Relaxed structures from a DFT study of Al at the (10-12)[1-210] symmetric tilt grain boundary in hcp Ru

They can include metastable forms and reference structures, such as a clean host or a free molecule. Learned potentials proposed many of the starting structures, and made any amorphous part.

A bicrystal and its third vector (AlRu127), relaxed in r2SCAN:
128
Lattice="5.4082 6.3328 -0.0001 -5.4082 6.3328 -0.0001 0 -0.0003 25.3622" pbc="T T T"
Ru 0.001 1.255 0
Ru -2.703 3.847 0
Ru 0.003 3.846 0
Ru 2.705 3.845 0
Ru -2.703 7.587 0
Ru 0.001 7.588 0
Ru 2.705 7.59 0
Ru -0.001 10.179 0
Ru -4.055 5.696 1.309
Ru -1.351 5.696 1.309
Ru 1.352 5.696 1.308
Ru 4.058 5.696 1.308
Ru 1.354 9.296 1.95
Ru -1.351 2.963 1.95
Ru 1.352 2.964 1.953
Ru -1.35 9.296 1.953
Ru 0.001 0.966 2.922
Ru -2.703 7.3 2.924
Ru 0.002 7.299 2.922
Ru 2.705 7.3 2.921
Ru -2.703 4.72 3.443
Ru 0.001 4.72 3.442
Ru 2.705 4.72 3.444
Ru 0.001 11.053 3.442
Ru -1.35 2.733 4.529
Ru 1.354 2.731 4.532
Ru -1.352 9.064 4.532
Ru 1.353 9.065 4.529
Ru -4.056 6.473 5.025
Ru -1.35 6.473 5.025
Ru 1.355 6.475 5.021
Ru 4.056 6.475 5.021
Ru -2.703 4.463 6.072
Ru 0.001 4.463 6.074
Ru 2.705 4.454 6.086
Ru 0.001 10.795 6.074
Ru 0 1.863 6.617
Ru -2.703 8.19 6.626
Ru 0.002 8.196 6.617
Ru 2.705 8.189 6.622
Ru -4.059 6.184 7.662
Ru -1.347 6.184 7.662
Ru 1.353 6.181 7.671
Ru 4.058 6.181 7.671
Ru -1.349 3.588 8.155
Ru 1.352 3.597 8.164
Ru -1.349 9.93 8.164
Ru 1.352 9.921 8.154
Ru 2.705 7.931 9.243
Ru 0.006 1.597 9.255
Ru -2.703 7.945 9.273
Ru -0.004 7.93 9.255
Ru 2.705 5.343 9.782
Ru -2.703 5.367 9.767
Ru 0.001 5.359 9.777
Ru 0.001 11.692 9.777
Ru -1.358 3.371 10.725
Ru 1.36 3.356 10.747
Ru -1.357 9.689 10.747
Ru 1.361 9.704 10.725
Ru -4.06 6.955 11.362
Ru -1.345 6.955 11.362
Ru 1.353 6.97 11.371
Ru 4.058 6.97 11.371
Ru -0.059 2.48 12.681
Ru -2.703 5.074 12.681
Ru 0.017 5.062 12.681
Ru 2.705 5.073 12.68
Al -2.703 8.742 12.681
Ru 0.062 8.813 12.681
Ru 2.705 8.812 12.681
Ru -0.014 11.395 12.681
Ru -4.06 6.955 14
Ru -1.345 6.955 14
Ru 1.353 6.969 13.99
Ru 4.058 6.969 13.99
Ru -1.358 3.371 14.638
Ru 1.36 3.356 14.615
Ru -1.357 9.689 14.615
Ru 1.361 9.704 14.637
Ru 2.705 5.343 15.58
Ru -2.703 5.367 15.595
Ru 0.002 5.358 15.584
Ru 0.001 11.691 15.584
Ru 0.006 1.597 16.107
Ru -2.703 7.945 16.089
Ru -0.004 7.93 16.107
Ru 2.705 7.93 16.119
Ru -1.349 3.588 17.208
Ru 1.352 3.596 17.198
Ru -1.349 9.929 17.198
Ru 1.352 9.921 17.207
Ru -4.059 6.184 17.7
Ru -1.347 6.184 17.7
Ru 1.353 6.181 17.691
Ru 4.058 6.181 17.691
Ru 0 1.862 18.745
Ru -2.703 8.19 18.736
Ru 0.002 8.195 18.745
Ru 2.705 8.188 18.74
Ru -2.703 4.463 19.29
Ru 0.001 4.462 19.288
Ru 2.705 4.454 19.276
Ru 0.001 10.795 19.288
Ru -4.056 6.473 20.337
Ru -1.35 6.473 20.337
Ru 1.355 6.474 20.341
Ru 4.056 6.474 20.341
Ru -1.35 2.732 20.833
Ru 1.354 2.731 20.829
Ru -1.352 9.064 20.829
Ru 1.353 9.065 20.833
Ru -2.703 4.719 21.919
Ru 0.001 4.72 21.919
Ru 2.705 4.719 21.918
Ru 0.001 11.053 21.919
Ru 0.001 0.966 22.44
Ru -2.703 7.3 22.438
Ru 0.002 7.299 22.44
Ru 2.705 7.3 22.441
Ru -1.352 2.963 23.412
Ru 1.352 2.963 23.409
Ru -1.35 9.296 23.409
Ru 1.354 9.296 23.412
Ru -4.055 5.696 24.053
Ru -1.351 5.696 24.053
Ru 1.352 5.695 24.054
Ru 4.058 5.695 24.054

A bicrystal and its third vector (AlRu63), relaxed in r2SCAN:
64
Lattice="5.4082 0 0 2.7041 6.3328 0.0002 0 0.0007 25.3434" pbc="T T T"
Ru 2.706 1.263 0
Ru 5.41 1.26 0.002
Ru 2.705 3.846 0
Ru 5.411 3.85 0
Ru 4.057 5.7 1.309
Ru 6.764 5.701 1.308
Ru 1.353 2.97 1.953
Ru 4.059 2.971 1.952
Ru 2.706 0.97 2.924
Ru 5.41 0.968 2.922
Ru 2.706 4.721 3.448
Ru 5.41 4.726 3.447
Ru 1.354 2.733 4.53
Ru 4.058 2.733 4.53
Ru 1.356 0.145 5.025
Ru 4.056 0.145 5.025
Ru 2.706 4.466 6.071
Ru 5.41 4.457 6.084
Ru 2.706 1.858 6.627
Ru 5.41 1.867 6.623
Ru 4.066 6.186 7.664
Ru 6.756 6.186 7.664
Ru 4.059 3.6 8.159
Ru 6.761 3.6 8.159
Ru 2.706 1.602 9.252
Ru 5.41 1.601 9.271
Ru 2.706 5.363 9.758
Ru 5.411 5.361 9.804
Ru 4.076 3.364 10.734
Ru 6.744 3.363 10.734
Ru 1.346 0.632 11.353
Ru 4.067 0.631 11.353
Al 5.411 2.425 12.673
Ru 2.708 2.489 12.673
Ru 2.706 5.07 12.672
Ru 5.41 5.081 12.668
Ru 1.346 0.632 13.99
Ru 4.067 0.632 13.99
Ru 4.076 3.368 14.61
Ru 6.745 3.367 14.61
Ru 5.411 5.365 15.543
Ru 2.707 5.365 15.586
Ru 2.706 1.605 16.091
Ru 5.41 1.604 16.073
Ru 4.06 3.602 17.185
Ru 6.761 3.602 17.185
Ru 4.066 6.189 17.68
Ru 6.756 6.189 17.68
Ru 2.706 1.861 18.717
Ru 5.41 1.87 18.721
Ru 2.706 4.469 19.272
Ru 5.41 4.461 19.26
Ru 1.357 0.149 20.32
Ru 4.056 0.149 20.32
Ru 1.354 2.735 20.814
Ru 4.058 2.735 20.813
Ru 2.706 4.723 21.896
Ru 5.41 4.728 21.897
Ru 2.706 0.972 22.421
Ru 5.41 0.969 22.423
Ru 1.353 2.971 23.391
Ru 4.059 2.972 23.392
Ru 4.057 5.704 24.036
Ru 6.764 5.705 24.036

A bicrystal and its third vector (AlRu31), relaxed in r2SCAN:
32
Lattice="2.7041 0 0 0 6.3328 0 0 -0.0001 25.2884" pbc="T T T"
Ru 0 1.262 0.001
Ru 0 3.849 0.001
Ru 1.352 5.706 1.31
Ru 1.352 2.974 1.952
Ru 0 0.971 2.924
Ru 0 4.724 3.454
Ru 1.352 2.737 4.528
Ru 1.352 0.151 5.024
Ru 0 4.459 6.083
Ru 0 1.861 6.631
Ru 1.352 6.19 7.662
Ru 1.352 3.612 8.151
Ru 0 1.596 9.278
Ru 0 5.356 9.791
Ru 1.352 3.362 10.72
Ru 1.352 0.626 11.327
Al 0 2.395 12.645
Ru 0 5.051 12.645
Ru 1.352 0.625 13.963
Ru 1.352 3.362 14.57
Ru 0 5.356 15.5
Ru 0 1.596 16.012
Ru 1.352 3.611 17.139
Ru 1.352 6.19 17.627
Ru 0 1.861 18.659
Ru 0 4.459 19.207
Ru 1.352 0.151 20.266
Ru 1.352 2.737 20.762
Ru 0 4.723 21.836
Ru 0 0.97 22.366
Ru 1.352 2.974 23.338
Ru 1.352 5.706 23.981
